Relaxed structures from a DFT study of one Fe atom on free-standing pristine monolayer 1H-MoSe2

They can include metastable forms and reference structures, such as a clean host or a free molecule. Learned potentials proposed many of the starting structures, and made any amorphous part.

A slab (FeMo27Se54), relaxed in r2SCAN+rVV10:
82
Lattice="14.8664 8.5831 0 -14.8664 8.5831 0 0 0 17" pbc="T T F"
Se -3.304 3.801 6.338
Se -0.002 3.801 6.338
Se 3.303 3.809 6.324
Se 6.614 3.819 6.321
Se -8.262 6.674 6.313
Se -4.955 6.675 6.312
Se -1.653 6.667 6.321
Se 1.649 6.675 6.312
Se 4.956 6.675 6.313
Se 8.27 6.682 6.338
Se -9.917 9.54 6.324
Se -6.608 9.539 6.312
Se -3.3 9.54 6.324
Se -0.006 9.54 6.324
Se 3.302 9.539 6.313
Se 6.611 9.54 6.324
Se -4.945 12.405 6.338
Se 1.639 12.406 6.338
Se 4.947 12.402 6.321
Se 8.258 12.392 6.324
Se 3.29 15.265 6.338
Se 1.646 0.951 6.354
Se 11.587 6.691 6.425
Se 9.915 9.534 6.355
Se 13.213 9.507 6.425
Se -1.653 12.404 6.355
Se -0.027 15.274 6.425
Mo 0.027 1.92 8.022
Mo 3.307 1.91 7.996
Mo -8.262 4.77 7.975
Mo -4.961 4.777 7.979
Mo -1.653 4.769 7.991
Mo 1.656 4.777 7.979
Mo 4.956 4.77 7.975
Mo 8.257 4.768 7.991
Mo -13.19 7.648 8.023
Mo -9.902 7.63 7.979
Mo -6.608 7.629 7.969
Mo -3.305 7.627 7.975
Mo -0.001 7.627 7.975
Mo 3.302 7.629 7.969
Mo 6.596 7.63 7.979
Mo 9.885 7.648 8.023
Mo -8.258 10.491 7.975
Mo -4.961 10.482 7.979
Mo -1.653 10.485 7.996
Mo 1.655 10.482 7.979
Mo 4.952 10.491 7.975
Mo 8.253 10.493 7.996
Mo 11.533 10.503 8.023
Mo -3.302 13.32 8.023
Mo -0.005 13.321 8.023
Mo 3.303 13.351 7.991
Mo 13.214 7.63 8.102
Se -6.615 3.826 9.64
Se 3.309 3.826 9.64
Se 6.6 3.811 9.637
Se -8.251 6.675 9.633
Se -4.961 6.684 9.633
Se -1.653 6.682 9.637
Se 1.655 6.684 9.632
Se 4.945 6.675 9.633
Se -9.899 9.537 9.64
Se -6.613 9.529 9.632
Se -3.311 9.525 9.64
Se 0.005 9.525 9.64
Se 3.308 9.529 9.633
Se 6.593 9.537 9.64
Se 4.96 12.395 9.638
Se 1.676 0.968 9.68
Se -3.322 3.85 9.653
Se 0.017 3.85 9.653
Se -11.524 6.673 9.653
Se 8.218 6.673 9.653
Se 9.885 9.551 9.68
Se -4.979 12.364 9.654
Se -1.653 12.369 9.68
Se 1.673 12.365 9.654
Se -1.653 1.125 9.797
Se 11.413 6.59 9.798
Se 0.147 15.174 9.797
Fe 13.213 7.629 10.688

A slab (FeMo27Se54), relaxed in r2SCAN+rVV10:
82
Lattice="14.8664 8.5831 0 -14.8664 8.5831 0 0 0 17" pbc="T T F"
Se -6.618 3.82 6.41
Se -3.302 3.815 6.434
Se 3.3 3.815 6.434
Se 6.616 3.82 6.409
Se -8.28 6.683 6.421
Se -4.963 6.677 6.404
Se -1.65 6.655 6.421
Se 1.648 6.655 6.421
Se 4.96 6.677 6.404
Se 8.278 6.683 6.421
Se -9.913 9.533 6.433
Se -6.605 9.54 6.404
Se -3.303 9.531 6.404
Se -0.001 9.526 6.409
Se 3.301 9.531 6.404
Se 6.603 9.541 6.404
Se 9.911 9.534 6.434
Se -4.94 12.411 6.421
Se -1.655 12.4 6.433
Se 1.653 12.4 6.433
Se 4.938 12.411 6.421
Se -0.001 3.765 6.498
Se -11.608 6.701 6.499
Se 11.605 6.701 6.498
Se -1.635 0.943 6.553
Se 1.632 0.943 6.553
Se -0.001 15.28 6.553
Mo -3.349 1.933 8.108
Mo 3.347 1.932 8.107
Mo -8.266 4.771 8.074
Mo -4.971 4.779 8.071
Mo -1.662 4.774 8.107
Mo 1.659 4.774 8.107
Mo 4.968 4.779 8.071
Mo 8.263 4.771 8.073
Mo -9.903 7.634 8.107
Mo -6.61 7.633 8.065
Mo -3.308 7.626 8.065
Mo -0.001 7.623 8.073
Mo 3.306 7.626 8.065
Mo 6.608 7.633 8.065
Mo 9.901 7.634 8.107
Mo -8.244 10.497 8.071
Mo -4.953 10.489 8.065
Mo -1.655 10.473 8.07
Mo 1.653 10.473 8.07
Mo 4.95 10.489 8.065
Mo 8.242 10.497 8.071
Mo -3.306 13.341 8.107
Mo -0.001 13.301 8.107
Mo 3.303 13.341 8.107
Mo -0.001 1.902 8.215
Mo -13.222 7.633 8.215
Mo 13.218 7.632 8.215
Se -6.62 3.821 9.729
Se 6.617 3.821 9.729
Se -8.242 6.672 9.74
Se -4.964 6.686 9.724
Se -1.659 6.694 9.74
Se 1.657 6.694 9.74
Se 4.961 6.686 9.724
Se 8.24 6.672 9.74
Se -6.596 9.537 9.724
Se -3.31 9.526 9.724
Se -0.001 9.524 9.729
Se 3.308 9.526 9.724
Se 6.594 9.537 9.724
Se -4.969 12.383 9.74
Se 4.966 12.383 9.74
Se -3.343 3.857 9.753
Se -0.001 3.862 9.793
Se 3.34 3.856 9.753
Se -11.524 6.653 9.793
Se 11.521 6.652 9.793
Se -9.857 9.549 9.753
Se 9.855 9.549 9.753
Se -1.67 12.344 9.753
Se 1.668 12.344 9.753
Se -1.828 1.055 9.934
Se 1.826 1.057 9.935
Se -0.002 15.055 9.935
Fe -0.001 0 10.596

A slab (FeMo27Se54), relaxed in r2SCAN+rVV10:
82
Lattice="14.8664 8.5831 0 -14.8664 8.5831 0 0 0 17" pbc="T T F"
Se -6.584 3.806 6.327
Se -11.554 6.671 6.34
Se -8.247 6.668 6.324
Se -4.937 6.659 6.327
Se -1.632 6.651 6.34
Se 1.67 6.651 6.34
Se 4.975 6.659 6.327
Se 8.285 6.668 6.324
Se -9.903 9.531 6.34
Se -6.59 9.524 6.316
Se -3.283 9.524 6.316
Se 0.019 9.517 6.324
Se 3.321 9.524 6.316
Se 6.628 9.524 6.316
Se 9.941 9.531 6.34
Se -8.245 12.39 6.327
Se -4.937 12.388 6.316
Se -1.628 12.388 6.327
Se 1.666 12.388 6.327
Se 4.975 12.388 6.316
Se -3.274 15.254 6.34
Se -1.607 0.957 6.425
Se 1.645 0.957 6.425
Se -3.281 3.801 6.355
Se 0.019 3.773 6.425
Se 3.318 3.801 6.356
Se 0.019 15.252 6.355
Mo -3.31 1.914 8.023
Mo -8.242 4.757 7.979
Mo -4.942 4.76 7.999
Mo -1.661 4.769 8.023
Mo 1.699 4.769 8.024
Mo 4.98 4.76 7.999
Mo -9.891 7.617 7.993
Mo -6.59 7.62 7.979
Mo -3.29 7.626 7.982
Mo 0.019 7.619 7.993
Mo 3.328 7.626 7.983
Mo 6.628 7.62 7.979
Mo 9.929 7.617 7.993
Mo -11.519 10.497 8.023
Mo -8.23 10.479 7.982
Mo -4.937 10.479 7.973
Mo -1.634 10.477 7.979
Mo 1.671 10.477 7.979
Mo 4.974 10.479 7.973
Mo 8.268 10.479 7.982
Mo -6.586 13.34 7.979
Mo -3.289 13.331 7.982
Mo 0.019 13.334 7.999
Mo 3.327 13.331 7.982
Mo -1.629 16.17 8.023
Mo 1.667 16.17 8.023
Mo 0.019 1.896 8.1
Se -8.235 6.661 9.641
Se -4.943 6.675 9.643
Se 4.981 6.675 9.643
Se 8.273 6.661 9.641
Se -6.579 9.525 9.636
Se -3.289 9.533 9.636
Se 0.019 9.531 9.641
Se 3.327 9.533 9.636
Se 6.617 9.525 9.636
Se -8.227 12.387 9.643
Se -4.941 12.378 9.636
Se -1.639 12.375 9.643
Se 1.677 12.375 9.643
Se 4.979 12.379 9.636
Se 8.265 12.386 9.643
Se -3.309 3.817 9.681
Se 3.347 3.817 9.681
Se -1.65 6.699 9.656
Se 1.688 6.699 9.656
Se -9.853 9.523 9.655
Se 9.891 9.523 9.655
Se -3.306 15.215 9.656
Se 0.019 15.219 9.681
Se 3.344 15.215 9.655
Se 0.019 3.974 9.797
Se -13.047 9.439 9.797
Se 13.085 9.439 9.797
Fe 0.02 1.895 10.684

A slab (FeMo27Se54), relaxed in r2SCAN+rVV10:
82
Lattice="14.8664 8.5831 0 -14.8664 8.5831 0 0 0 17" pbc="T T F"
Se 6.578 3.808 6.619
Se -11.532 6.657 6.592
Se -8.24 6.663 6.616
Se 4.952 6.654 6.631
Se 8.255 6.675 6.625
Se 11.539 6.663 6.616
Se -13.152 9.496 6.586
Se -9.924 9.543 6.639
Se -6.621 9.522 6.605
Se -3.315 9.532 6.606
Se 0.005 9.532 6.604
Se 3.32 9.526 6.591
Se 6.632 9.528 6.63
Se -4.984 12.388 6.584
Se -1.66 12.389 6.574
Se 1.672 12.387 6.568
Se 4.991 12.388 6.593
Se 0.003 15.249 6.603
Se -6.558 3.801 6.671
Se 3.245 3.82 6.708
Se -4.94 6.646 6.663
Se 1.639 6.645 6.697
Se -1.647 6.698 6.669
Se 9.923 9.537 6.675
Se 13.169 9.513 6.759
Se -3.228 3.806 6.869
Se -0.022 3.783 6.937
Mo -1.653 10.505 8.248
Mo 1.668 10.5 8.242
Mo -3.325 13.32 8.244
Mo 0.014 13.323 8.23
Mo 3.323 13.331 8.24
Mo 4.954 4.754 8.309
Mo -9.897 7.61 8.269
Mo -6.607 7.633 8.284
Mo 6.602 7.617 8.284
Mo 9.892 7.611 8.308
Mo -3.309 7.67 8.308
Mo -0.009 7.689 8.325
Mo 3.323 7.656 8.282
Mo -11.565 10.467 8.331
Mo -8.255 10.484 8.277
Mo -4.974 10.495 8.252
Mo 4.961 10.49 8.258
Mo 8.255 10.466 8.329
Mo -6.62 13.336 8.265
Mo 6.614 13.34 8.282
Mo -1.668 16.111 8.294
Mo 1.692 16.173 8.264
Mo 0.092 1.674 8.364
Mo -4.974 4.786 8.369
Mo 1.689 4.819 8.446
Mo -1.637 4.996 8.516
Mo 11.44 10.402 8.491
Fe -1.365 2.827 9.658
Se 8.234 6.637 9.942
Se -8.257 6.668 9.936
Se 4.959 6.678 9.949
Se -9.879 9.508 9.944
Se -6.606 9.543 9.931
Se 6.569 9.521 9.945
Se -3.318 9.601 9.924
Se 0.014 9.619 9.93
Se 3.312 9.571 9.921
Se -8.247 12.382 9.943
Se -4.969 12.383 9.915
Se -1.648 12.397 9.898
Se 1.667 12.393 9.896
Se 4.952 12.388 9.919
Se -3.337 15.165 9.939
Se 0.04 15.177 9.911
Se 3.333 15.21 9.918
Se 3.354 3.793 10.014
Se -4.977 6.73 9.978
Se 1.701 6.816 9.988
Se -13.126 9.426 10.015
Se 8.214 12.39 9.982
Se -3.417 3.886 10.148
Se -1.673 6.907 10.072
Se 13.172 9.219 10.145
Se 9.793 9.45 10.067
Se 0.122 4.339 10.432

A slab (FeMo27Se54), relaxed in r2SCAN+rVV10:
82
Lattice="14.8664 8.5831 0 -14.8664 8.5831 0 0 0 17" pbc="T T F"
Se -1.653 6.868 6.746
Se -13.049 9.441 6.746
Se 9.744 9.441 6.746
Se 3.309 3.793 6.844
Se 8.205 6.638 6.839
Se -8.228 6.657 6.844
Se -4.941 6.692 6.844
Se 1.635 6.692 6.844
Se 4.922 6.657 6.844
Se 11.539 6.681 6.844
Se -9.852 9.51 6.839
Se -6.588 9.539 6.837
Se 3.282 9.539 6.837
Se 6.546 9.51 6.839
Se -3.312 9.602 6.839
Se 0.005 9.602 6.839
Se -8.269 12.38 6.837
Se -4.968 12.415 6.837
Se -1.653 12.435 6.844
Se 1.662 12.415 6.837
Se 4.963 12.38 6.837
Se 8.252 12.376 6.844
Se 3.356 15.221 6.839
Se 0.021 15.264 6.844
Se -3.313 3.82 6.893
Se 0.008 3.82 6.893
Se 13.214 9.527 6.893
Mo 0.333 1.715 8.499
Fe -1.653 2.861 8.486
Mo 4.949 4.744 8.501
Mo -4.99 4.788 8.499
Mo 1.684 4.788 8.499
Mo -1.653 5.153 8.499
Mo -13.141 7.611 8.5
Mo -9.87 7.605 8.501
Mo -6.585 7.638 8.501
Mo 3.279 7.638 8.501
Mo 6.564 7.605 8.501
Mo 9.835 7.611 8.5
Mo -3.284 7.703 8.5
Mo -0.023 7.703 8.5
Mo 11.229 10.298 8.499
Mo -11.511 10.435 8.5
Mo 8.205 10.435 8.5
Mo -8.231 10.48 8.501
Mo -4.962 10.521 8.501
Mo -1.653 10.539 8.501
Mo 1.656 10.521 8.501
Mo 4.925 10.48 8.501
Mo -6.632 13.332 8.501
Mo 3.326 13.332 8.501
Mo 6.611 13.327 8.501
Mo -3.324 13.368 8.501
Mo 0.018 13.368 8.501
Mo -1.653 16.174 8.499
Se -3.311 3.818 10.1
Se 0.005 3.818 10.101
Se 13.214 9.53 10.101
Se 3.308 3.793 10.157
Se 8.205 6.638 10.162
Se -8.228 6.657 10.158
Se -4.94 6.691 10.157
Se 1.634 6.691 10.157
Se 4.922 6.657 10.158
Se 11.54 6.682 10.157
Se -9.853 9.51 10.162
Se -6.588 9.538 10.165
Se 3.282 9.538 10.165
Se 6.547 9.51 10.162
Se -3.312 9.601 10.162
Se 0.005 9.601 10.162
Se -8.269 12.38 10.165
Se -4.968 12.415 10.165
Se -1.653 12.435 10.158
Se 1.662 12.415 10.165
Se 4.963 12.38 10.165
Se 8.253 12.376 10.157
Se 3.355 15.221 10.163
Se 0.02 15.265 10.157
Se -1.653 6.866 10.254
Se -13.051 9.442 10.254
Se 9.745 9.442 10.254

A slab (FeMo27Se54, net moment 2 μB), relaxed in r2SCAN+rVV10:
82
Lattice="14.8664 8.5831 0 -14.8664 8.5831 0 0 0 17" pbc="T T F"
Se -9.677 9.398 6.745
Se -0.121 3.905 6.836
Se -8.186 6.594 6.83
Se 4.884 6.623 6.845
Se 8.19 6.642 6.841
Se -4.947 6.669 6.836
Se -1.699 6.754 6.814
Se 1.597 6.796 6.767
Se -12.97 9.411 6.777
Se -6.535 9.52 6.839
Se 3.263 9.548 6.842
Se 6.529 9.491 6.836
Se 9.758 9.48 6.793
Se -3.302 9.578 6.833
Se -0.035 9.594 6.839
Se 13.064 9.574 6.847
Se 8.23 12.349 6.837
Se -8.293 12.366 6.845
Se -4.974 12.418 6.838
Se 1.628 12.423 6.844
Se 4.945 12.363 6.832
Se -1.67 12.45 6.84
Se 0 15.317 6.844
Se 3.195 3.7 6.926
Se -3.387 3.8 6.871
Se 11.522 6.701 6.854
Se 3.377 15.207 6.852
Fe -0.927 2.3 8.501
Mo 1.303 2.512 8.501
Mo 4.91 4.719 8.5
Mo 8.219 4.744 8.5
Mo -5.012 4.764 8.5
Mo -1.743 4.907 8.5
Mo 1.553 5.045 8.501
Mo -9.782 7.561 8.5
Mo -6.572 7.603 8.5
Mo 3.246 7.636 8.5
Mo 6.531 7.588 8.5
Mo 9.821 7.622 8.499
Mo -3.32 7.675 8.5
Mo -0.04 7.689 8.5
Mo 13.187 7.663 8.5
Mo -11.197 10.18 8.5
Mo -8.186 10.441 8.5
Mo 8.175 10.436 8.5
Mo 11.327 10.391 8.5
Mo -4.932 10.514 8.5
Mo -1.671 10.543 8.5
Mo 1.619 10.517 8.5
Mo 4.914 10.472 8.5
Mo 3.317 13.319 8.5
Mo 6.606 13.292 8.5
Mo -3.333 13.377 8.5
Mo -0.019 13.401 8.5
Mo 1.713 16.152 8.5
Se 3.195 3.7 10.074
Se -3.388 3.8 10.129
Se 11.522 6.701 10.145
Se 3.377 15.207 10.148
Se -0.121 3.906 10.165
Se -8.186 6.594 10.169
Se 4.884 6.624 10.155
Se 8.19 6.642 10.158
Se -4.947 6.669 10.163
Se -1.699 6.754 10.186
Se 1.598 6.796 10.234
Se -12.969 9.41 10.224
Se -6.535 9.519 10.161
Se 3.263 9.548 10.158
Se 6.529 9.491 10.163
Se 9.758 9.479 10.206
Se -3.302 9.578 10.166
Se -0.035 9.594 10.161
Se 13.063 9.574 10.153
Se 8.23 12.349 10.163
Se -8.293 12.366 10.155
Se -4.974 12.417 10.162
Se 1.628 12.423 10.156
Se 4.945 12.363 10.167
Se -1.67 12.45 10.159
Se 0 15.317 10.156
Se -9.677 9.398 10.255

A slab (FeMo27Se54, net moment 4 μB), relaxed in r2SCAN+rVV10:
82
Lattice="14.8664 8.5831 0 -14.8664 8.5831 0 0 0 17" pbc="T T F"
Se 12.785 9.291 6.39
Se -3.296 3.87 6.867
Se 8.174 6.629 6.939
Se -8.25 6.664 6.932
Se -4.964 6.686 6.907
Se 6.558 9.491 6.935
Se 9.773 9.499 6.853
Se -3.322 9.556 6.914
Se -0.008 9.555 6.932
Se -5.022 12.382 6.935
Se -1.682 12.394 6.894
Se 1.654 12.389 6.907
Se 4.96 12.376 6.914
Se 8.238 12.378 6.894
Se -3.408 15.162 6.853
Se 0.049 15.243 6.867
Se 6.529 3.802 7.016
Se 4.903 6.618 7.016
Se -11.527 6.672 6.952
Se -1.639 6.713 6.952
Se 1.648 6.72 6.973
Se -9.877 9.516 6.973
Se -6.623 9.538 6.957
Se 3.295 9.527 6.957
Se 1.668 0.963 7.102
Se 0.014 3.828 7.102
Se 3.212 3.765 7.194
Fe -0.546 1.595 7.76
Mo 13.171 7.617 8.386
Mo 11.528 10.464 8.386
Mo -4.969 4.752 8.539
Mo 9.865 7.606 8.532
Mo -0.023 13.352 8.539
Mo -1.697 4.831 8.633
Mo 8.224 4.751 8.629
Mo -9.858 7.604 8.631
Mo -6.599 7.61 8.591
Mo 6.572 7.611 8.629
Mo -3.322 7.659 8.572
Mo 0.003 7.692 8.631
Mo -4.96 10.492 8.596
Mo -1.67 10.513 8.573
Mo 1.637 10.512 8.591
Mo 4.952 10.49 8.596
Mo 8.223 10.474 8.562
Mo -3.339 13.333 8.562
Mo 3.317 13.325 8.572
Mo 6.615 13.329 8.573
Mo 1.681 16.147 8.633
Mo 4.922 4.752 8.717
Mo 3.286 7.658 8.656
Mo -8.246 10.465 8.656
Mo 1.556 4.994 8.776
Mo -11.418 10.299 8.776
Mo 0.859 2.406 9.293
Se -1.468 1.063 9.931
Se 11.582 6.72 10.148
Se 9.957 9.536 10.148
Se -3.338 3.739 10.163
Se -4.947 6.642 10.225
Se -3.307 9.555 10.243
Se -1.669 12.422 10.22
Se 1.625 12.426 10.225
Se 4.967 12.39 10.243
Se 8.269 12.375 10.22
Se -0.086 15.271 10.163
Se -8.213 6.62 10.261
Se 4.938 6.69 10.33
Se 8.264 6.681 10.258
Se -1.709 6.764 10.256
Se -6.561 9.506 10.271
Se 6.606 9.539 10.258
Se -0.028 9.609 10.261
Se 3.298 9.597 10.271
Se -8.258 12.38 10.33
Se -4.957 12.4 10.258
Se 3.349 15.17 10.256
Se 3.207 3.762 10.357
Se 1.641 6.867 10.393
Se -9.753 9.436 10.393
Se -0.116 4.205 10.61
Se -12.937 9.246 10.61

A slab (FeMo27Se54), relaxed in r2SCAN+rVV10:
82
Lattice="14.8664 8.5831 0 -14.8664 8.5831 0 0 0 17" pbc="T T F"
Se -0.078 4 6.831
Se -8.193 6.59 6.835
Se 4.887 6.62 6.846
Se 8.185 6.622 6.843
Se -4.936 6.654 6.842
Se 11.513 6.671 6.836
Se -1.69 6.852 6.775
Se 1.615 6.854 6.758
Se -13.091 9.41 6.823
Se -9.737 9.392 6.752
Se 9.769 9.438 6.771
Se -6.571 9.507 6.841
Se 6.552 9.485 6.839
Se -3.33 9.596 6.833
Se -0.029 9.63 6.837
Se 3.291 9.564 6.839
Se 8.273 12.338 6.84
Se -8.324 12.352 6.845
Se -5.001 12.405 6.834
Se -1.687 12.437 6.844
Se 1.655 12.412 6.842
Se 4.974 12.364 6.831
Se -0.003 15.236 6.829
Se 3.361 15.198 6.843
Se 3.156 3.699 6.925
Se -3.292 3.765 6.905
Se 13.186 9.53 6.942
Fe -1.23 2.624 8.499
Mo 1.277 2.601 8.5
Mo -4.962 4.739 8.5
Mo 4.888 4.713 8.5
Mo -1.702 5.081 8.5
Mo 1.565 5.124 8.5
Mo -9.812 7.552 8.5
Mo -6.575 7.591 8.5
Mo 6.535 7.579 8.5
Mo 9.825 7.597 8.5
Mo -3.316 7.7 8.5
Mo -0.035 7.736 8.5
Mo 3.264 7.659 8.5
Mo -11.27 10.176 8.5
Mo 11.312 10.304 8.5
Mo -8.231 10.429 8.5
Mo 8.21 10.417 8.5
Mo -4.967 10.512 8.5
Mo -1.686 10.545 8.5
Mo 1.64 10.522 8.5
Mo 4.941 10.478 8.5
Mo -6.671 13.308 8.5
Mo 3.342 13.314 8.5
Mo 6.634 13.283 8.5
Mo -3.363 13.363 8.5
Mo -0.009 13.357 8.5
Mo -1.659 16.116 8.5
Mo 1.676 16.094 8.5
Se 3.156 3.699 10.075
Se -3.292 3.765 10.093
Se 13.187 9.53 10.056
Se -0.078 3.999 10.168
Se -8.193 6.59 10.165
Se 4.887 6.62 10.155
Se 8.185 6.622 10.157
Se -4.936 6.654 10.157
Se 11.513 6.671 10.164
Se -1.69 6.851 10.224
Se 1.614 6.854 10.242
Se -13.091 9.41 10.177
Se -9.737 9.392 10.248
Se 9.769 9.439 10.229
Se -6.57 9.507 10.159
Se 6.552 9.486 10.161
Se -3.33 9.596 10.167
Se -0.029 9.63 10.163
Se 3.291 9.564 10.161
Se 8.273 12.338 10.16
Se -8.324 12.352 10.155
Se -5.001 12.405 10.165
Se -1.687 12.437 10.156
Se 1.655 12.411 10.158
Se 4.975 12.364 10.169
Se -0.003 15.236 10.172
Se 3.361 15.198 10.157

A slab (FeMo27Se54), relaxed in r2SCAN+rVV10:
82
Lattice="14.8664 8.5831 0 -14.8664 8.5831 0 0 0 17" pbc="T T F"
Fe -0.012 1.911 6.314
Se -0.013 3.99 7.202
Se -13.078 9.454 7.202
Se 13.053 9.455 7.203
Se -3.342 3.833 7.319
Se 3.316 3.833 7.319
Se -1.682 6.715 7.346
Se 1.657 6.715 7.345
Se -9.884 9.538 7.345
Se 9.859 9.538 7.346
Se -3.338 15.23 7.346
Se -0.013 15.233 7.319
Se 3.313 15.229 7.346
Se 6.608 3.819 7.359
Se -8.266 6.676 7.361
Se -4.975 6.691 7.359
Se 4.95 6.691 7.359
Se 8.241 6.676 7.361
Se -6.611 9.54 7.366
Se -3.321 9.549 7.366
Se -0.013 9.547 7.361
Se 3.295 9.548 7.366
Se 6.585 9.54 7.366
Se -4.973 12.394 7.366
Se -1.671 12.39 7.359
Se 1.646 12.39 7.359
Se 4.947 12.393 7.366
Se 8.233 12.402 7.359
Mo -0.012 1.911 8.899
Mo -3.342 1.93 8.977
Mo 3.316 1.929 8.977
Mo -4.973 4.775 9.003
Mo -1.693 4.784 8.977
Mo 1.667 4.785 8.977
Mo 4.948 4.775 9.003
Mo 8.249 4.773 9.024
Mo -9.923 7.633 9.008
Mo -6.622 7.635 9.024
Mo -3.322 7.642 9.02
Mo -0.013 7.634 9.008
Mo 3.296 7.641 9.019
Mo 6.596 7.635 9.024
Mo 9.898 7.633 9.008
Mo -8.262 10.495 9.019
Mo -4.968 10.494 9.03
Mo -1.665 10.492 9.024
Mo 1.639 10.492 9.024
Mo 4.943 10.494 9.03
Mo 8.237 10.494 9.02
Mo -3.321 13.347 9.019
Mo -0.013 13.349 9.003
Mo 3.296 13.346 9.02
Mo 6.592 13.356 9.024
Mo -1.661 16.185 8.977
Mo 1.635 16.185 8.977
Se -1.638 0.973 10.574
Se 1.613 0.972 10.575
Se -3.312 3.816 10.645
Se -0.013 3.788 10.575
Se 3.286 3.816 10.645
Se -0.013 15.267 10.645
Se -6.615 3.822 10.675
Se 6.59 3.822 10.675
Se -8.28 6.684 10.678
Se -4.969 6.674 10.675
Se -1.664 6.666 10.661
Se 1.638 6.666 10.661
Se 4.943 6.674 10.675
Se 8.254 6.684 10.678
Se 11.562 6.687 10.661
Se -9.936 9.546 10.661
Se -6.622 9.54 10.686
Se -3.315 9.54 10.686
Se -0.013 9.532 10.678
Se 3.289 9.539 10.686
Se 6.596 9.539 10.686
Se 9.91 9.547 10.661
Se -4.968 12.404 10.686
Se -1.66 12.404 10.675
Se 1.634 12.404 10.675
Se 4.943 12.404 10.686
Se 3.28 15.27 10.661
